Relaxed structures from a DFT study of an interstitial O2 molecule in amorphous In-Ga-Zn oxide (In:Ga:Zn = 5:1:6)

They can include metastable forms and reference structures, such as a clean host or a free molecule. Learned potentials proposed many of the starting structures, and made any amorphous part.

A periodic cell (Ga6In30O90Zn36), relaxed in r2SCAN:
162
Lattice="12.7285 0 0 0 12.7285 0 0 0 12.7285" pbc="T T T"
O 4.322 3.042 0.041
O 8.309 2.976 0.069
O 5.26 7.123 0.151
Ga 12.444 7.328 0.228
In 4.77 5.049 0.375
O 8.295 5.896 0.372
O 11.721 2.397 0.502
O 0.158 5.521 0.54
In 7.082 10.415 0.453
Zn 11.368 4.332 0.568
Zn 3.976 1.177 0.893
O 12.456 10.497 0.885
Zn 9.21 7.453 1.014
O 3.355 8.98 1.109
O 2.82 5.747 1.164
O 2.075 0.99 1.258
O 9.114 10.377 1.329
In 10.802 11.632 1.441
Zn 1.138 11.858 1.374
O 9.754 0.771 1.497
O 5.801 1.467 1.565
Zn 5.151 8.332 1.733
In 8.256 4.314 1.824
O 0.391 7.943 1.841
In 7.72 0.644 1.934
O 6 4.532 2.069
O 10.309 4.142 2.199
O 6.195 9.843 2.199
O 12.35 0.164 2.425
Zn 1.873 9.138 2.361
In 1.26 6.063 2.476
In 11.197 2.028 2.601
O 9.971 7.855 2.744
O 7.867 2.581 3.033
O 0.211 3.124 3.103
Zn 8.932 9.599 3.078
O 1.499 10.858 3.115
In 1.77 1.803 3.163
Zn 11.812 8.365 3.235
In 5.695 2.7 3.345
O 5.221 7.206 3.319
Ga 6.221 5.721 3.528
O 8.05 5.685 3.526
O 7.755 12.096 3.521
O 3.588 2.726 3.581
O 10.602 10.815 3.691
O 12.162 6.274 3.754
O 2.271 7.886 3.865
O 4.628 12.245 3.851
Zn 12.567 11.813 4.024
In 10.029 6.126 4.1
In 6.231 10.738 4.131
O 1.816 5.304 4.293
Zn 9.395 12.403 4.441
O 10.378 1.349 4.487
Zn 9.126 2.866 4.519
Ga 3.983 7.82 4.542
In 2.957 11.293 4.488
O 1.597 0.368 4.675
O 7.937 9.466 4.704
In 12.672 4.349 4.826
O 5.422 4.586 4.784
O 4.389 9.605 4.848
O 12.504 8.92 5.008
O 6.104 1.742 5.136
In 3.266 4.144 5.089
O 10.609 4.295 5.112
Zn 0.876 7.211 5.116
Zn 4.922 0.369 5.586
In 10.533 9.886 5.648
O 1.409 3.084 5.786
O 10.002 7.626 5.761
O 12.179 11.545 5.92
O 4.079 6.721 6.003
O 8.311 3.488 6.143
Zn 8.086 8.206 6.151
Ga 1.622 1.319 6.266
O 5.929 11.49 6.251
O 9.484 11.697 6.326
O 0.196 5.936 6.478
Ga 7.034 2.3 6.575
In 0.722 10.098 6.646
O 2.654 11.076 6.628
O 3.463 1.117 6.787
In 5.595 5.313 6.788
Zn 4.607 10.191 6.841
Zn 10.087 3.67 6.931
O 7.341 6.592 7.024
In 11.12 0.272 7.124
O 3.375 4.378 7.194
In 11.387 7.109 7.318
Zn 3.136 7.58 7.458
O 11.402 9.271 7.543
In 7.657 11.527 7.468
O 0.407 0.945 7.575
O 5.891 3.323 7.589
Zn 1.473 4.928 7.568
O 1.429 8.483 7.583
O 7.581 0.902 7.656
O 7.776 9.426 7.702
Zn 4.055 2.601 7.861
O 10.385 2.056 7.951
O 10.306 5.334 7.998
O 4.608 8.712 7.99
Zn 3.276 12.33 8.148
Zn 6.277 7.744 8.303
Zn 8.374 5.628 8.414
O 0.43 3.852 8.841
O 2.193 6.394 8.806
O 5.587 5.847 8.85
O 10.928 11.888 8.914
O 4.65 11.418 9.117
In 8.64 1.796 9.201
Ga 11.193 10.108 9.191
In 0.794 1.926 9.436
O 8.193 3.85 9.392
O 2.596 0.873 9.47
In 3.741 5.285 9.518
O 11.932 6.974 9.473
Zn 6.19 3.693 9.601
In 11.591 4.864 9.622
O 4.204 3.276 9.667
In 1.218 8.119 9.691
Zn 7.976 9.569 9.676
O 7.659 11.553 9.771
Zn 4.728 9.546 9.851
O 0.1 9.913 10.031
O 6.429 8.476 10.102
O 8.579 6.475 10.243
O 9.849 9.276 10.151
O 6.664 1.629 10.432
Zn 10.273 7.39 10.529
In 5.774 12.366 10.646
O 3.142 8.832 10.7
Zn 11.347 12.623 10.655
O 9.757 1.156 10.81
O 0.313 0.636 11.032
Zn 2.316 12.544 11.04
Zn 3.427 2.322 11.109
Zn 8.729 12.24 11.294
O 10.689 4.516 11.407
In 8.583 4.606 11.371
O 1.606 3.021 11.488
O 6.346 4.616 11.514
O 3.286 5.601 11.462
In 6.937 7.1 11.588
O 4.14 0.535 11.753
O 0.995 7.944 11.832
O 5.44 10.561 11.814
Zn 0.428 10.094 11.906
O 10.414 11.481 11.95
Zn 9.879 9.62 12.213
In 6.311 2.403 12.333
In 3.076 7.497 12.344
O 2.012 11.237 12.342
Zn 1.798 4.679 12.413
O 10.762 7.772 12.44
Zn 3.666 10.316 12.385
O 8.06 8.64 12.497
Zn 9.965 1.883 12.563
Zn 0.686 1.756 12.659
O 7.353 12.478 12.672
